Relaxed structures: amorphous Zn46In27Sn27 oxide

A learned potential made each cell by melting and quenching, and DFT then relaxed it at 0 K.

A cell of the glass, with its volume free (In12O59Sn11Zn19), relaxed in r2SCAN+rVV10:
101
Lattice="10.7963 0 0 0 10.7963 0 0 0 10.7963" pbc="T T T"
O 6.414 0.553 0.072
O 6.151 5.903 0.054
Zn 8.189 10.671 0.07
O 1.12 0.696 0.229
O 7.366 3.305 0.21
Sn 10.004 8.333 0.475
In 8.103 5.245 0.641
O 3.524 6.511 0.61
O 2.797 3.31 0.739
Zn 3.007 1.318 0.804
O 9.868 6.348 0.86
Zn 1.181 4.351 0.978
O 3.078 9.387 1.068
O 8.259 8.951 1.243
O 8.818 1.051 1.479
Sn 6.754 1.899 1.585
O 10.299 3.559 1.554
In 5.141 9.778 1.579
In 2.101 7.576 1.708
Zn 4.977 6.075 1.815
O 4.75 1.672 1.859
In 0.038 1.573 1.95
O 0.304 8.616 2.163
O 1.43 5.599 2.445
O 1.995 1.389 2.707
Zn 7.642 7.707 2.701
O 5.707 7.798 2.667
O 6.701 0.115 2.801
In 10.164 5.323 2.788
O 8.007 5.759 2.789
Zn 8.61 10.384 2.937
In 3.585 3.008 3.026
O 4.881 4.633 3
O 7.203 3.011 3.165
O 3.037 7.312 3.621
O 4.288 9.885 3.574
O 9.777 0.998 3.985
Zn 6.508 4.924 4.001
Zn 10.666 8.356 4.041
O 8.732 8.736 3.976
In 2.471 10.747 4.185
O 10.092 3.907 4.443
Sn 8.595 2.568 4.468
In 2.141 5.668 4.539
Sn 4.695 8.053 4.469
O 10.788 6.445 4.603
In 5.782 0.388 4.673
O 4.008 1.464 4.661
O 2.527 3.671 4.729
O 0.973 9.602 4.934
O 5.654 6.402 5.239
O 7.776 4.221 5.513
O 6.174 9.278 5.542
Zn 10.682 0.207 5.664
O 7.363 1.472 5.681
Sn 9.494 5.396 5.792
Zn 8.022 8.661 5.772
O 1.37 1.46 5.989
O 3.533 8.84 5.996
Sn 3.23 2.369 6.296
O 4.79 3.654 6.4
O 2.995 6.105 6.419
O 8.53 6.948 6.554
O 9.231 10.068 6.691
Zn 6.617 3.154 6.816
Sn 4.873 5.627 6.954
Zn 2.291 7.807 7.115
O 4.542 0.825 7.24
Zn 0.442 2.751 7.204
O 10.525 4.547 7.216
In 4.93 9.387 7.395
Zn 8.093 0.647 7.465
O 0.498 7.329 7.571
O 6.537 4.873 7.92
O 2.274 2.956 7.987
O 5.762 7.413 8.115
Zn 7.725 6.347 8.243
In 10.269 8.994 8.156
O 9.803 1.875 8.29
O 7.09 2.078 8.4
O 6.62 10.224 8.378
O 1.16 10.266 8.416
O 3.398 8.473 8.819
O 4.03 5.464 8.882
In 10.699 5.864 8.911
Sn 5.411 1.069 9.107
Zn 8.601 3.061 9.266
O 8.835 7.717 9.306
Zn 0.111 0.856 9.427
O 8.852 4.966 9.425
Zn 7.184 8.713 9.52
O 4.741 2.9 9.594
Sn 2.996 3.883 9.588
Zn 6.044 4.265 9.724
O 1.279 4.82 9.923
Sn 4.629 7.159 9.887
O 3.721 0.382 9.99
Sn 2.267 9.742 10.02
O 9.704 10.053 9.976
O 0.998 8.087 10.378
O 5.665 8.687 10.663

A cell of the glass, with its volume free (In10O56Sn11Zn19), relaxed in r2SCAN+rVV10:
96
Lattice="10.7397 0 0 0 10.7397 0 0 0 10.7397" pbc="T T T"
O 2.785 7.867 0.131
O 5.806 9.609 0.078
Zn 1.826 3.857 0.273
O 5.947 4.928 0.323
Sn 3.958 6.193 0.292
O 0.047 4.287 0.393
In 6.662 2.714 0.641
O 4.759 2.012 0.757
O 9.054 9.575 0.759
In 9.78 2.539 0.862
O 7.266 7.307 1.091
O 1.257 10.562 1.064
O 3.253 4.658 1.252
Sn 9.215 7.473 1.26
O 2.211 2.239 1.551
Zn 2.398 9.127 1.574
Zn 5.694 8.643 1.678
O 8.077 1.564 1.963
O 4.826 6.793 2.032
Sn 6.659 5.701 2.167
Sn 3.906 3.037 2.321
O 8.814 5.523 2.251
O 6.096 3.769 2.572
Sn 8.584 10.448 2.612
Zn 1.053 1.182 2.677
O 10.54 2.852 2.789
O 4.093 9.312 2.831
O 1.837 8.034 3.135
O 9.331 8.264 3.117
O 6.926 9.434 3.063
Zn 3.58 7.232 3.449
O 10.213 0.212 3.564
Sn 9.876 4.467 3.615
O 4.699 1.683 3.704
O 3.052 3.965 3.903
O 6.603 6.349 4.061
Zn 0.174 7.776 4.135
In 5.317 10.441 4.138
In 6.712 2.631 4.246
Zn 2.451 9.58 4.333
O 1.975 0.824 4.4
Zn 7.706 7.928 4.363
O 0.326 5.79 4.47
O 8.382 3.869 4.771
O 7.047 0.678 4.868
In 3.286 2.506 5.296
Zn 5.426 5.466 5.347
O 3.691 6.585 5.289
O 0.794 9.123 5.446
Sn 0.241 0.422 5.487
O 5.477 3.609 5.622
O 3.921 9.769 5.628
O 10.71 2.353 5.91
In 1.871 5.621 5.874
O 6.546 8.683 5.899
O 9.036 7.447 5.995
Zn 9.01 3.134 6.435
Zn 4.581 8.004 6.4
O 9.45 10.473 6.601
O 2.302 3.848 6.813
In 7.34 10.615 6.867
O 4.109 1.675 6.978
O 1.533 0.505 7.201
O 5.873 6.326 7.168
In 10.381 8.641 7.186
O 7.625 1.998 7.291
Zn 5.797 2.584 7.269
Sn 7.527 7.475 7.261
O 0.914 6.775 7.426
Sn 3.458 10.605 7.51
In 0.839 2.417 7.912
O 3.359 8.473 7.958
O 5.51 10.25 7.965
O 9.894 3.679 8.115
O 8.097 9.018 8.401
Zn 3.342 3.943 8.481
O 5.248 3.767 8.7
O 8.049 6.029 8.658
Zn 8.549 2.079 9.015
O 0.604 9.045 8.992
Sn 6.225 5.406 9.098
Sn 1.888 7.504 9.051
Zn 4.834 8.865 9.329
O 2.734 5.648 9.424
O 3.44 0.001 9.543
O 2.19 2.696 9.458
In 9.703 5.107 9.614
O 5.211 7.005 9.69
O 10.193 1.331 9.896
O 7.104 1.095 9.956
Zn 5.204 0.638 10.061
Zn 7.599 9.896 10.107
O 8.266 3.598 10.412
Zn 10.712 10.238 10.36
O 10.303 6.958 10.473
Zn 2.439 1.106 10.716

A cell of the glass, with its volume free (In12O59Sn11Zn19), relaxed in r2SCAN+rVV10:
101
Lattice="10.8057 0 0 0 10.8057 0 0 0 10.8057" pbc="T T T"
In 8.636 8.914 0.084
O 9.624 1.53 0.203
Sn 7.672 1.918 0.157
O 7.869 3.988 0.28
Zn 0.895 3.708 0.381
O 2.165 5.358 0.424
In 5.134 10.767 0.351
O 5.732 2.048 0.659
O 2.788 2.58 0.728
Zn 0.424 6.364 0.841
O 0.98 8.212 0.766
Sn 5.478 7.79 1.038
O 7.447 7.623 1.237
Zn 2.068 0.879 1.433
O 4.968 4.496 1.82
O 9.665 5.919 1.797
O 9.307 9.856 1.883
O 3.931 0.59 2.03
Zn 3.203 5.445 2.017
O 5.771 9.534 2.041
Sn 4.38 2.597 2.105
O 0.058 3.136 2.202
Zn 8.929 4.216 2.205
In 9.909 1.119 2.344
O 8.056 2.304 2.316
O 4.362 6.981 2.439
In 0.76 8.971 2.632
O 0.966 0.244 2.829
Zn 7.579 9.672 2.871
Zn 8.546 6.938 2.973
O 1.783 5.453 3.29
O 2.856 2.67 3.4
O 2.702 8.963 3.584
Zn 5.905 4.825 3.651
In 4.506 10.276 3.714
O 5.562 2.764 3.831
O 7.792 5.106 3.755
Sn 1.107 3.62 3.934
O 10.52 7.734 3.858
O 6.493 0.107 4.141
Sn 7.371 1.877 4.237
O 7.835 8.297 4.195
O 9.078 0.774 4.262
Sn 3.783 7.428 4.327
Zn 1.62 0.414 4.743
Zn 0.687 6.354 4.714
O 4.623 5.679 4.824
Zn 9.53 8.885 5.013
O 10.517 4.721 5.068
O 0.585 2.033 5.179
Zn 3.909 2.551 5.164
O 4.949 8.774 5.174
O 3.507 0.582 5.281
O 2.314 3.851 5.61
O 2.402 6.881 5.748
Zn 6.75 9.442 5.66
O 0.542 9.851 5.69
O 7.806 2.996 5.831
In 8.562 5.049 5.792
Zn 9.967 0.508 5.96
Sn 3.566 5.127 6.492
O 8.553 9.809 6.478
O 4.808 3.52 6.622
O 7.638 6.673 6.809
O 5.872 0.116 6.925
In 1.488 8.397 6.925
O 10.572 7.196 7.035
In 0.954 3.021 7.14
Sn 3.948 0.217 7.277
Zn 8.581 2.504 7.538
O 10.227 1.481 7.609
O 2.682 1.763 7.61
O 9.479 4.301 7.754
O 4.48 6.389 7.788
In 8.912 8.256 7.825
O 2.092 4.791 7.965
O 2.752 9.629 7.95
Zn 5.823 3.218 8.171
Zn 0.502 5.93 8.365
Sn 6.351 6.778 8.417
O 6.796 8.715 8.608
Zn 6.799 10.727 8.582
O 6.835 4.831 8.822
O 7.275 2.012 8.89
O 1.875 7.316 8.914
O 4.455 0.78 9.291
O 9.862 9.563 9.32
In 10.751 0.699 9.474
O 1.035 2.665 9.47
O 4.342 3.799 9.526
In 3.286 5.777 9.524
O 8.453 6.973 9.519
Sn 3.031 2.233 9.553
Sn 8.758 5.002 9.557
O 10.656 5.166 10.081
In 2.235 8.99 10.06
O 1.766 0.188 10.42
O 5.297 6.408 10.358
O 7.231 10.688 10.57
O 4.211 8.926 10.733
Zn 5.831 4.48 10.804

A cell of the glass, with its volume free (In10O58Sn12Zn19), relaxed in r2SCAN+rVV10:
99
Lattice="10.6898 0 0 0 10.6898 0 0 0 10.6898" pbc="T T T"
Zn 10.288 6.271 0.223
O 1.025 2.136 0.269
O 0.775 7.662 0.279
Sn 8.08 9.464 0.364
O 8.481 2.553 0.507
O 6.371 4.534 0.494
Zn 5.632 0.824 0.592
O 4.406 2.31 0.754
O 5.609 7.052 0.756
O 1.791 10.352 1.16
In 10.337 3.552 1.272
O 9.452 10.654 1.358
Sn 7.378 6.219 1.517
O 3.83 4.986 1.625
Zn 3.627 9.756 1.64
In 2.393 1.695 1.875
O 7.859 8.121 1.916
Zn 1.185 8.585 1.917
O 6.825 10.491 1.906
Sn 5.36 3.725 2.031
O 9.411 5.58 1.961
Sn 8.235 1.363 2.205
O 3.101 8.056 2.219
O 1.447 3.627 2.326
O 6.515 2.27 2.869
O 3.849 0.416 3.043
O 9.357 2.932 3.03
O 6.717 5.107 3.096
O 10.584 8.213 3.244
Zn 6.614 9.157 3.395
O 1.077 0.989 3.462
O 4.033 3.055 3.455
Zn 10.372 6.295 3.482
Sn 2.635 4.577 3.57
O 1.632 6.285 3.925
Sn 3.382 7.535 4.112
O 9.008 0.731 4.182
O 4.15 5.663 4.237
O 5.319 8.051 4.336
Sn 5.02 1.512 4.369
Zn 7.748 3.923 4.426
In 9.639 9.482 4.408
Sn 10.657 2.243 4.511
Zn 2.349 0.042 4.59
Zn 5.921 6.214 4.692
O 6.303 0.055 4.801
O 1.552 3.514 4.983
O 7.863 8.573 4.982
O 2.224 8.905 5.014
O 6.328 2.701 5.464
O 10.071 6.066 5.464
Zn 7.812 1.433 5.61
O 3.53 1.194 5.72
O 9.211 3.118 5.655
O 7.132 5.253 5.838
Zn 8.301 6.914 5.859
In 1.032 7.413 6.026
O 0.77 1.265 6.209
O 3.056 6.803 6.413
O 10.28 8.991 6.407
In 6.525 9.566 6.507
Sn 2.381 2.607 6.638
O 3.854 3.963 6.846
In 9.81 4.582 7.126
O 6.304 7.563 7.066
O 7.999 0.362 7.224
In 5.946 3.935 7.169
Zn 4.33 7.722 7.433
O 4.681 9.629 7.522
In 10.445 10.687 7.539
O 1.08 3.958 7.624
Zn 2.644 5.364 7.699
O 8.847 6.508 7.773
O 0.942 6.883 8.09
O 8.168 3.644 8.239
O 2.751 1.909 8.551
O 5.898 2.326 8.604
Zn 10.046 7.835 8.587
In 3.395 10.668 8.642
Sn 7.126 6.795 8.734
O 5.656 5.464 8.768
O 1.452 9.912 8.805
Sn 7.875 1.663 8.859
O 9.899 1.359 8.97
O 3.745 7.418 9.44
Zn 4.239 2.855 9.505
Zn 1.28 3.434 9.52
O 3.107 4.536 9.547
Zn 1.875 7.98 9.463
O 6.93 8.577 9.585
O 9.565 9.332 9.634
Zn 8.189 4.207 10.13
O 10.369 4.523 10.112
O 7.163 0.395 10.172
Zn 5.135 8.581 10.291
O 8.257 6.223 10.352
In 0.286 0.184 10.517
Sn 4.401 5.731 10.516
O 4.309 10.254 10.541

A cell of the glass, with its volume free (In12O59Sn11Zn19), relaxed in r2SCAN+rVV10:
101
Lattice="10.8103 0 0 0 10.8103 0 0 0 10.8103" pbc="T T T"
O 3.594 6.77 0.131
O 0.744 8.178 0.096
Sn 10.207 9.617 0.328
In 2.692 8.657 0.441
Zn 1.608 1.046 0.479
Zn 7.638 1.677 0.623
In 4.785 3.534 0.724
Zn 10.065 3.851 0.743
O 9.453 5.688 0.67
O 7.197 7.256 0.711
Zn 5.331 7.432 0.68
O 2.784 2.608 0.788
O 3.029 10.646 1.345
In 5.077 0.264 1.44
O 6.563 4.478 1.422
O 0.372 0.035 1.791
O 9.645 8.501 2.103
Zn 2.874 6.341 2.217
Sn 8.508 6.86 2.162
O 3.845 4.688 2.269
O 0.177 3.316 2.355
O 2.334 8.33 2.44
O 8.159 1.704 2.533
O 4.955 2.097 2.554
O 4.798 7.205 2.551
O 6.336 9.992 2.7
In 2.948 2.892 2.883
Zn 6.794 2.997 2.913
O 1.065 6.092 2.919
Zn 5.527 5.475 3.045
Zn 0.464 7.89 3.034
In 10.306 1.478 3.17
Sn 2.184 10.214 3.207
O 9.1 5.424 3.457
O 7.229 7.444 3.685
O 1.861 1.309 3.815
Zn 7.421 0.295 3.914
Sn 0.209 4.626 3.934
Sn 5.323 8.568 3.923
O 3.964 10.088 4.101
O 6.167 4.17 4.246
O 0.93 9.217 4.432
O 2.228 4.079 4.559
O 9.354 0.349 4.715
O 10.644 2.816 4.908
Zn 7.932 8.263 5.223
Zn 8.45 5.492 5.283
O 4.269 7.314 5.27
O 6.337 9.561 5.44
O 7.021 1.432 5.554
Zn 3.285 5.391 5.585
O 10.515 5.502 5.699
Zn 4.576 0.135 5.795
In 2.018 2.339 5.852
O 4.187 2.021 6.008
Sn 5.93 3.223 6.034
In 10.625 9.994 6.007
In 9.106 2.243 6.137
O 7.911 3.942 6.213
O 7.502 6.756 6.44
Zn 2.607 8.11 6.404
O 4.792 4.794 6.62
Zn 5.597 6.551 6.669
O 8.921 8.975 6.671
O 0.989 0.807 6.777
O 3.575 9.758 7
O 2.24 6.258 7.051
In 7.369 10.564 7.086
O 1.021 8.935 7.349
O 1.829 3.599 7.487
Sn 0.5 5.106 7.506
O 9.058 0.792 7.694
O 5.58 0.205 8.041
O 6.476 2.847 7.972
O 9.907 3.362 7.981
Sn 8.395 7.441 8.186
Sn 1.922 10.513 8.21
Zn 7.99 4.081 8.273
O 10.108 6.446 8.337
O 4.743 7.288 8.265
O 6.941 8.878 8.453
Sn 4.886 9.229 8.646
In 4.872 1.991 8.828
In 3.363 5.935 8.949
O 2.885 1.349 9.001
O 7.452 5.79 8.967
Sn 9.774 1.684 9.334
O 3.058 9.415 9.447
O 1.35 5.287 9.522
In 2.074 3.26 9.602
O 4.117 4.01 9.57
O 0.447 0.058 9.715
O 9.093 8.399 9.913
Zn 10.712 6.598 10.216
O 8.543 3.016 10.357
O 0.339 2.532 10.514
Zn 7.383 9.181 10.476
O 8.703 0.166 10.686
O 5.439 9.382 10.734
O 5.756 1.683 10.795
Zn 7.546 5.289 10.767
